Relaxed structures from a DFT study of the N vacancy at the threading mixed (a+c) dislocation in AlN (P63mc)

They can include metastable forms and reference structures, such as a clean host or a free molecule. Learned potentials proposed many of the starting structures, and made any amorphous part.

The defect in the dipole's cell (Al336N335, charge +1), relaxed in r2SCAN:
671
Lattice="18.421 -18.8895 1.8583 18.7425 18.8895 -2.6399 0 0 9.9566" pbc="T T T"
N 22.888 11.66 -1.557
N 16.703 11.747 -1.48
Al 27.483 7.236 -1.413
N 19.826 11.702 -1.437
N 15.293 14.511 -1.377
Al 25.933 9.856 -1.276
N 18.457 14.424 -1.261
N 21.547 14.381 -1.293
Al 24.431 7.211 -1.085
Al 13.503 9.947 -1.148
Al 26.065 4.581 -1.047
Al 15.115 7.206 -0.999
Al 22.871 9.875 -1.009
Al 24.455 12.523 -1.029
N 20.377 17.101 -0.988
N 17.292 17.158 -0.982
Al 18.26 7.216 -0.887
Al 21.366 7.204 -0.915
Al 16.655 9.924 -0.947
Al 19.784 9.898 -0.9
Al 15.138 12.662 -0.942
Al 27.889 2.031 -0.769
Al 16.838 4.515 -0.796
Al 19.96 4.519 -0.769
Al 23.036 4.521 -0.842
Al 18.296 12.604 -0.806
Al 21.4 12.572 -0.834
Al 34.481 0.982 -0.655
Al 31.399 1.25 -0.68
Al 24.848 1.851 -0.67
Al 18.685 1.819 -0.574
Al 21.772 1.82 -0.597
Al 16.945 15.337 -0.616
Al 20.058 15.285 -0.589
Al 29.573 -0.486 -0.519
Al 23.593 -0.877 -0.371
Al 26.663 -0.802 -0.377
N 31.872 4.676 -0.306
Al 18.891 18.009 -0.287
Al 25.463 -3.561 -0.094
Al 9.439 0.451 -0.074
Al 33.41 3.702 -0.098
N 30.385 -4.282 -0.013
Al 6.547 0.776 0.048
N 7.093 4.417 -0.016
Al 28.652 -3.454 0.126
Al 3.488 0.865 0.054
Al 27.199 -6.239 0.2
Al 13.179 -3.684 0.236
N 28.98 4.641 0.326
N 8.837 7.104 0.309
Al 5.431 3.534 0.385
N 10.373 4.272 0.482
N 27.437 7.25 0.467
N 10.409 9.922 0.468
Al 30.362 -6.123 0.555
N 8.714 -4.668 0.626
Al 8.622 3.429 0.599
N 25.895 9.882 0.608
Al 11.766 -6.375 0.707
Al 30.549 3.868 0.725
Al 7.206 6.203 0.706
N 11.968 7.118 0.658
N 7.168 -7.276 0.784
N 26.052 4.559 0.834
N 24.412 7.212 0.801
N 13.522 9.949 0.769
N 32.627 -1.581 0.894
Al 29.014 6.399 0.884
N 15.128 7.194 0.914
N 22.848 9.89 0.883
N 24.408 12.562 0.858
Al 10.253 -9.022 0.973
Al 10.269 -3.881 0.994
N 13.683 4.41 0.968
Al 10.37 6.123 1.047
N 18.27 7.21 1.016
N 21.364 7.202 0.981
Al 27.467 9.007 1.036
N 16.663 9.928 0.961
N 19.777 9.907 1
N 15.155 12.676 0.968
Al 32.226 -3.405 1.091
N 27.938 1.954 1.115
N 16.858 4.494 1.112
N 19.977 4.505 1.132
N 23.046 4.507 1.05
N 18.283 12.624 1.097
N 21.368 12.6 1.062
Al 8.739 -6.417 1.196
N 5.813 -4.574 1.157
N 31.42 1.39 1.216
N 24.874 1.822 1.229
Al 11.944 8.975 1.202
N 34.492 1.036 1.251
N 12.505 1.607 1.332
N 15.611 1.759 1.318
N 18.707 1.798 1.329
N 21.795 1.799 1.304
Al 25.979 6.347 1.305
N 20.009 15.322 1.311
N 16.905 15.361 1.289
N 29.552 -0.529 1.352
Al 27.619 3.744 1.389
Al 13.562 6.258 1.422
Al 24.404 8.986 1.365
Al 13.521 11.787 1.363
N 7.789 -1.969 1.492
N 20.531 -0.911 1.541
N 23.613 -0.903 1.528
N 26.672 -0.839 1.516
Al 12.171 3.434 1.547
Al 22.927 6.306 1.541
Al 15.079 9.024 1.46
Al 21.33 8.991 1.548
Al 22.905 11.654 1.532
N 4.717 -1.834 1.595
N 11.32 -1.334 1.633
N 14.357 -1 1.639
N 17.445 -0.923 1.576
Al 34.254 -0.8 1.593
Al 24.615 3.632 1.642
Al 16.717 6.315 1.598
Al 19.84 6.312 1.633
Al 18.221 9.015 1.578
Al 16.691 11.729 1.589
Al 19.824 11.689 1.642
N 18.847 18.053 1.611
N 22.319 -14.379 1.708
N 19.206 -14.333 1.724
Al 7.375 -3.751 1.72
N 22.351 -3.621 1.748
Al 31.313 -0.508 1.744
Al 15.328 3.581 1.721
Al 15.26 14.46 1.684
N 19.251 -3.617 1.766
N 25.483 -3.594 1.814
N 9.413 0.483 1.788
Al 18.455 3.613 1.779
Al 21.552 3.611 1.755
N 33.388 3.785 1.772
Al 18.435 14.394 1.812
Al 21.533 14.357 1.79
Al 18.83 -17.982 1.935
N 16.152 -14.269 1.882
N 20.933 -11.668 1.862
N 24.081 -11.733 1.939
N 22.546 -9.02 1.942
N 20.945 -6.317 1.893
N 24.067 -6.323 1.93
N 16.181 -3.638 1.871
N 6.555 0.818 1.938
Al 23.379 0.919 1.945
Al 26.477 0.997 1.883
Al 29.575 1.384 1.912
N 17.837 -11.643 1.979
N 19.44 -8.992 1.969
N 17.851 -6.311 1.973
Al 4.383 -3.646 1.97
N 28.67 -3.47 2.023
Al 14.132 0.831 2.014
N 3.505 0.898 1.952
Al 17.203 0.897 1.996
Al 20.288 0.907 1.981
Al 33.033 2.002 2.024
N 16.35 -8.98 2.14
N 25.695 -9.025 2.069
N 27.22 -6.258 2.11
N 13.156 -3.762 2.103
Al 17.274 17.119 2.093
Al 20.353 17.071 2.088
Al 20.728 -15.302 2.211
N 14.77 -11.608 2.249
N 14.784 -6.344 2.19
Al 19.024 -1.8 2.218
Al 22.11 -1.796 2.195
Al 25.202 -1.76 2.208
Al 28.296 -1.626 2.208
Al 11.173 0.52 2.177
Al 17.658 -15.263 2.29
Al 15.952 -1.825 2.289
Al 9.485 -1.492 2.33
Al 6.337 -1.021 2.272
Al 3.232 -0.927 2.324
N 5.448 3.574 2.292
Al 22.483 -12.62 2.428
Al 20.822 -4.497 2.393
Al 23.944 -4.49 2.416
Al 12.901 -1.97 2.396
Al 19.367 -12.585 2.455
Al 20.987 -9.899 2.531
N 13.27 -8.974 2.45
Al 19.41 -7.186 2.545
Al 22.512 -7.197 2.515
N 30.408 -6.13 2.477
Al 17.745 -4.501 2.465
N 8.63 3.435 2.488
N 30.415 3.708 2.497
Al 16.312 -12.541 2.644
Al 17.894 -9.884 2.634
Al 24.121 -9.935 2.572
Al 25.657 -7.189 2.616
N 11.717 -6.345 2.587
Al 27.124 -4.406 2.563
Al 8.19 1.59 2.646
Al 5.106 1.738 2.65
N 7.224 6.227 2.615
N 11.726 -11.599 2.666
Al 16.345 -7.2 2.703
Al 14.72 -4.551 2.658
Al 2.021 1.796 2.652
Al 27.257 -9.945 2.761
N 10.144 -3.662 2.765
Al 31.956 4.606 2.806
N 28.957 6.362 2.765
Al 14.836 -9.857 2.884
N 10.205 -8.997 2.854
Al 28.807 -7.114 2.873
N 27.422 8.982 2.92
Al 13.292 -12.487 3.037
Al 13.295 -7.209 3.013
N 32.168 -3.428 2.97
Al 7.101 4.371 3.047
N 10.42 6.127 2.97
N 8.687 -6.363 3.076
Al 11.702 -4.555 3.101
Al 30.432 -4.293 3.075
N 11.975 8.963 3.119
N 25.927 6.313 3.191
Al 11.785 -9.856 3.264
N 27.522 3.67 3.254
N 13.586 6.243 3.332
N 24.368 8.969 3.254
N 13.544 11.795 3.28
Al 10.259 -7.249 3.447
N 12.146 3.448 3.438
Al 29.088 4.618 3.443
N 22.887 6.281 3.436
Al 8.815 7.088 3.37
N 15.095 9.021 3.371
N 21.31 8.984 3.444
N 22.888 11.66 3.422
N 34.219 -0.762 3.484
N 24.551 3.59 3.534
N 16.712 6.3 3.503
N 19.815 6.294 3.533
N 18.218 9.014 3.482
Al 10.388 9.917 3.529
N 16.704 11.747 3.498
N 19.826 11.702 3.541
N 7.277 -3.665 3.587
N 31.294 -0.523 3.615
N 15.304 3.559 3.628
Al 10.429 4.298 3.57
Al 27.483 7.236 3.566
N 15.293 14.511 3.601
Al 8.83 -4.627 3.743
N 18.42 3.586 3.682
N 21.504 3.577 3.654
Al 11.954 7.128 3.719
Al 25.933 9.856 3.702
N 18.457 14.425 3.717
N 21.547 14.381 3.685
N 18.847 -17.946 3.837
N 23.329 0.876 3.846
N 26.429 0.949 3.785
N 29.532 1.327 3.801
Al 13.503 9.947 3.83
Al 7.214 -7.258 3.881
N 4.317 -3.598 3.862
N 14.105 0.796 3.909
N 17.167 0.861 3.896
N 20.244 0.869 3.882
N 33.022 2.052 3.903
Al 26.065 4.581 3.932
Al 24.431 7.211 3.893
Al 24.455 12.523 3.949
Al 32.628 -1.651 3.965
Al 13.661 4.452 4.029
Al 15.115 7.206 3.98
Al 16.655 9.924 4.032
Al 22.871 9.875 3.97
Al 15.138 12.662 4.036
N 20.377 17.102 3.991
N 17.293 17.159 3.996
N 20.745 -15.268 4.112
N 18.984 -1.839 4.117
N 22.071 -1.836 4.096
N 25.168 -1.804 4.11
N 28.257 -1.687 4.103
N 11.155 0.551 4.053
Al 23.036 4.521 4.136
Al 18.26 7.216 4.091
Al 21.366 7.204 4.063
Al 19.784 9.898 4.079
Al 21.4 12.573 4.145
N 17.667 -15.225 4.185
N 15.912 -1.867 4.185
N 9.426 -1.383 4.233
N 6.278 -0.964 4.175
N 3.178 -0.878 4.225
Al 27.889 2.031 4.209
Al 16.838 4.515 4.182
Al 19.96 4.519 4.21
Al 18.296 12.604 4.173
N 19.377 -12.559 4.35
N 22.483 -12.592 4.329
Al 5.826 -4.597 4.254
N 20.793 -4.531 4.292
N 23.926 -4.521 4.323
N 12.883 -2.025 4.276
Al 34.481 0.981 4.323
Al 31.399 1.25 4.298
Al 24.848 1.851 4.309
N 20.982 -9.894 4.433
N 19.387 -7.21 4.439
N 22.504 -7.222 4.417
N 17.706 -4.536 4.358
Al 12.506 1.672 4.402
Al 15.595 1.791 4.393
Al 18.685 1.819 4.405
Al 21.772 1.82 4.381
Al 16.945 15.337 4.363
Al 20.058 15.286 4.389
N 16.305 -12.512 4.53
N 17.887 -9.87 4.525
N 24.116 -9.922 4.478
N 25.662 -7.206 4.528
N 14.662 -4.589 4.543
N 27.119 -4.444 4.479
Al 29.573 -0.486 4.459
N 8.138 1.656 4.537
N 5.064 1.79 4.55
Al 17.361 -17.041 4.564
N 16.308 -7.216 4.592
Al 7.736 -2.044 4.591
Al 20.511 -0.889 4.619
Al 23.594 -0.877 4.607
Al 26.664 -0.802 4.601
N 1.978 1.845 4.551
N 27.275 -9.953 4.677
Al 4.687 -1.869 4.672
Al 11.29 -1.215 4.728
Al 14.342 -0.955 4.715
Al 17.428 -0.895 4.653
N 31.871 4.676 4.673
Al 18.891 18.009 4.692
Al 19.241 -14.379 4.806
Al 22.342 -14.424 4.783
N 14.806 -9.861 4.771
N 28.834 -7.134 4.791
Al 19.237 -3.593 4.845
Al 22.334 -3.595 4.822
N 13.252 -12.501 4.915
N 13.243 -7.237 4.897
Al 25.464 -3.561 4.884
Al 9.439 0.45 4.904
Al 33.409 3.701 4.879
Al 16.208 -14.313 4.975
Al 24.082 -11.751 5.005
Al 20.948 -11.708 4.951
Al 19.441 -8.986 5.05
Al 22.555 -9.013 5.019
Al 20.938 -6.297 4.969
Al 24.06 -6.3 5.004
N 11.621 -4.635 4.97
N 30.386 -4.282 4.966
Al 16.176 -3.607 4.957
Al 6.548 0.774 5.026
Al 3.488 0.863 5.032
N 7.093 4.415 4.963
Al 17.867 -11.663 5.063
N 11.742 -9.878 5.146
Al 25.687 -9.022 5.136
Al 17.849 -6.291 5.058
Al 28.652 -3.454 5.104
Al 16.367 -8.976 5.229
Al 27.199 -6.239 5.178
Al 13.179 -3.684 5.214
Al 14.82 -11.632 5.342
N 10.204 -7.28 5.327
Al 14.799 -6.32 5.285
N 28.98 4.641 5.304
N 8.837 7.103 5.288
Al 5.432 3.531 5.361
N 27.437 7.25 5.445
N 10.409 9.921 5.446
Al 13.308 -8.986 5.545
Al 30.362 -6.123 5.533
N 10.373 4.271 5.46
N 8.713 -4.668 5.605
Al 8.622 3.428 5.577
N 11.967 7.118 5.637
N 25.895 9.882 5.587
Al 11.765 -6.375 5.686
Al 30.548 3.867 5.704
Al 7.205 6.202 5.681
N 13.522 9.949 5.748
Al 11.783 -11.626 5.764
N 7.168 -7.275 5.762
N 26.052 4.559 5.812
N 24.412 7.212 5.78
N 24.408 12.562 5.836
N 32.628 -1.581 5.873
N 13.682 4.41 5.946
Al 29.014 6.399 5.862
N 15.128 7.194 5.892
N 16.663 9.928 5.939
N 22.848 9.891 5.862
N 15.155 12.676 5.946
Al 10.252 -9.022 5.951
Al 10.268 -3.88 5.972
N 23.046 4.507 6.028
Al 10.37 6.122 6.025
N 18.27 7.21 5.995
N 21.364 7.202 5.959
Al 27.467 9.007 6.014
N 19.777 9.907 5.978
N 21.368 12.6 6.041
N 5.813 -4.574 6.135
Al 32.226 -3.405 6.069
N 27.938 1.953 6.093
N 16.858 4.494 6.09
N 19.977 4.504 6.11
N 18.283 12.624 6.075
Al 8.739 -6.417 6.175
N 34.492 1.036 6.229
N 31.42 1.391 6.194
N 24.874 1.821 6.208
Al 11.944 8.974 6.18
N 29.552 -0.529 6.331
N 12.505 1.607 6.31
N 15.611 1.759 6.297
N 18.707 1.798 6.307
N 21.795 1.799 6.282
Al 25.979 6.346 6.283
Al 24.404 8.986 6.343
Al 13.521 11.787 6.341
N 20.009 15.323 6.29
N 16.905 15.362 6.267
Al 27.619 3.744 6.367
Al 13.562 6.257 6.4
Al 15.079 9.024 6.438
N 17.321 -16.995 6.462
N 7.789 -1.969 6.471
N 20.531 -0.911 6.52
N 23.613 -0.903 6.506
N 26.672 -0.839 6.495
Al 12.171 3.434 6.525
Al 22.927 6.306 6.52
Al 21.33 8.991 6.526
Al 22.905 11.654 6.51
N 4.716 -1.834 6.573
N 11.32 -1.334 6.611
N 14.357 -1 6.617
N 17.445 -0.923 6.554
Al 34.253 -0.8 6.571
Al 24.615 3.632 6.62
Al 16.717 6.315 6.576
Al 19.84 6.312 6.611
Al 18.221 9.015 6.557
Al 16.691 11.729 6.567
Al 19.824 11.689 6.62
N 18.846 18.054 6.589
N 22.32 -14.386 6.688
N 19.205 -14.339 6.703
Al 7.375 -3.75 6.699
N 19.251 -3.618 6.745
N 22.352 -3.621 6.726
Al 31.313 -0.509 6.723
Al 15.328 3.581 6.699
Al 21.551 3.611 6.733
Al 15.26 14.46 6.663
N 25.484 -3.594 6.793
N 9.413 0.484 6.766
Al 18.455 3.613 6.757
N 33.388 3.785 6.75
Al 18.435 14.394 6.791
Al 21.533 14.357 6.768
Al 18.83 -17.984 6.913
N 16.152 -14.271 6.86
N 20.933 -11.694 6.866
N 24.08 -11.736 6.915
N 22.549 -9.024 6.944
N 20.945 -6.319 6.87
N 24.068 -6.324 6.911
Al 4.383 -3.645 6.948
N 16.181 -3.639 6.85
N 6.555 0.819 6.917
N 3.505 0.899 6.931
Al 23.379 0.918 6.923
Al 26.477 0.997 6.861
Al 29.574 1.383 6.89
N 17.838 -11.647 6.955
N 19.441 -8.997 6.969
N 25.695 -9.026 7.049
N 17.851 -6.313 6.954
N 28.67 -3.471 7.002
Al 14.132 0.831 6.992
Al 17.203 0.897 6.975
Al 20.288 0.906 6.959
Al 33.033 2.002 7.002
N 16.351 -8.982 7.12
N 27.22 -6.259 7.089
N 13.156 -3.762 7.082
Al 17.274 17.119 7.071
Al 20.353 17.071 7.066
Al 20.729 -15.305 7.187
N 14.77 -11.609 7.227
N 14.784 -6.344 7.17
Al 19.024 -1.8 7.196
Al 22.11 -1.797 7.173
Al 25.202 -1.76 7.186
Al 28.296 -1.626 7.186
Al 11.173 0.52 7.155
Al 17.657 -15.266 7.267
Al 15.952 -1.825 7.267
Al 9.485 -1.491 7.309
Al 6.337 -1.02 7.25
Al 3.232 -0.926 7.303
N 5.447 3.578 7.27
Al 19.364 -12.594 7.427
Al 22.487 -12.629 7.401
Al 20.989 -9.916 7.422
N 13.27 -8.975 7.429
Al 17.745 -4.503 7.441
Al 20.822 -4.499 7.368
Al 23.944 -4.492 7.392
Al 12.901 -1.971 7.375
Al 24.121 -9.938 7.541
Al 19.411 -7.189 7.514
Al 22.511 -7.2 7.483
N 30.408 -6.13 7.456
Al 27.123 -4.407 7.541
N 8.63 3.435 7.466
N 30.415 3.708 7.475
Al 16.312 -12.543 7.62
N 11.726 -11.599 7.644
Al 17.895 -9.888 7.604
Al 25.657 -7.191 7.592
N 11.717 -6.345 7.565
Al 14.72 -4.552 7.637
Al 8.19 1.59 7.624
Al 5.106 1.739 7.628
Al 2.021 1.797 7.63
N 7.223 6.227 7.592
Al 27.257 -9.946 7.736
Al 16.345 -7.202 7.679
N 10.143 -3.662 7.744
N 28.957 6.362 7.743
N 10.205 -8.997 7.832
Al 31.956 4.606 7.785
Al 14.837 -9.858 7.86
Al 28.807 -7.115 7.85
N 32.167 -3.428 7.948
N 10.42 6.126 7.948
N 27.423 8.981 7.898
Al 13.292 -12.488 8.015
Al 13.295 -7.209 7.99
Al 7.102 4.371 8.026
N 8.687 -6.363 8.054
Al 11.702 -4.555 8.08
Al 30.432 -4.294 8.053
N 11.974 8.963 8.097
Al 11.785 -9.856 8.242
N 27.522 3.67 8.232
N 25.927 6.313 8.17
N 24.368 8.969 8.232
N 13.586 6.243 8.31
Al 8.816 7.087 8.349
N 15.094 9.021 8.349
N 13.544 11.795 8.259
Al 10.259 -7.249 8.425
N 12.146 3.448 8.416
Al 29.088 4.618 8.421
N 22.887 6.281 8.414
N 21.31 8.984 8.422
N 34.219 -0.762 8.463
N 24.551 3.59 8.512
Al 10.429 4.298 8.548
N 16.712 6.3 8.482
N 19.815 6.294 8.512
N 18.218 9.014 8.46
Al 10.389 9.917 8.508
N 7.277 -3.664 8.565
N 31.294 -0.523 8.593
N 15.304 3.559 8.606
N 21.504 3.577 8.632
Al 8.829 -4.626 8.722
N 18.42 3.586 8.66
Al 11.955 7.128 8.697
N 18.847 -17.945 8.815
N 4.317 -3.597 8.84
N 23.329 0.876 8.824
N 26.429 0.948 8.764
N 29.532 1.327 8.779
Al 7.214 -7.258 8.859
Al 32.628 -1.651 8.944
N 14.105 0.796 8.887
N 17.167 0.861 8.874
N 20.244 0.87 8.86
N 33.022 2.052 8.882
N 11.155 0.551 9.031
Al 13.661 4.452 9.007
N 20.745 -15.264 9.09
N 18.984 -1.839 9.095
N 22.071 -1.836 9.074
N 25.167 -1.804 9.088
N 28.256 -1.688 9.082
N 17.667 -15.223 9.163
Al 5.826 -4.597 9.232
N 15.912 -1.867 9.163
N 9.426 -1.383 9.211
N 6.278 -0.963 9.153
N 3.177 -0.876 9.203
N 19.374 -12.551 9.326
N 22.485 -12.58 9.307
N 17.708 -4.537 9.336
N 20.793 -4.532 9.269
N 23.923 -4.523 9.3
N 12.883 -2.026 9.254
N 19.396 -7.214 9.412
N 22.494 -7.226 9.39
Al 12.506 1.672 9.381
Al 15.595 1.791 9.371
Al 17.361 -17.041 9.543
N 16.305 -12.512 9.507
N 17.894 -9.877 9.498
N 24.111 -9.928 9.451
N 25.658 -7.208 9.506
N 14.664 -4.589 9.521
N 27.118 -4.445 9.457
N 8.138 1.657 9.516
N 1.977 1.848 9.529
N 5.063 1.794 9.528
N 16.312 -7.218 9.569
Al 7.736 -2.044 9.569
Al 17.428 -0.894 9.631
Al 20.51 -0.888 9.597
N 27.274 -9.955 9.654
N 14.808 -9.863 9.747
Al 4.686 -1.869 9.651
Al 11.29 -1.215 9.706
Al 14.342 -0.955 9.693
Al 19.24 -14.383 9.787
Al 22.342 -14.427 9.763
N 28.833 -7.135 9.769
Al 19.237 -3.592 9.823
Al 22.333 -3.594 9.8
N 13.253 -12.501 9.893
Al 20.944 -11.744 9.938
N 13.244 -7.238 9.875
N 11.622 -4.636 9.949
Al 16.177 -3.607 9.935
Al 16.207 -14.314 9.954
Al 24.087 -11.753 9.991
Al 17.863 -11.666 10.049
Al 22.604 -8.984 10.02
Al 17.846 -6.287 10.037
Al 20.938 -6.292 9.954
Al 24.063 -6.295 9.984
N 11.743 -9.879 10.124
Al 19.402 -8.962 10.051
Al 25.694 -9.02 10.118
Al 16.363 -8.975 10.209
Al 14.82 -11.633 10.321
N 10.205 -7.28 10.305
Al 14.799 -6.32 10.263
Al 13.308 -8.986 10.523
Al 11.783 -11.627 10.743
N 17.321 -16.993 11.44
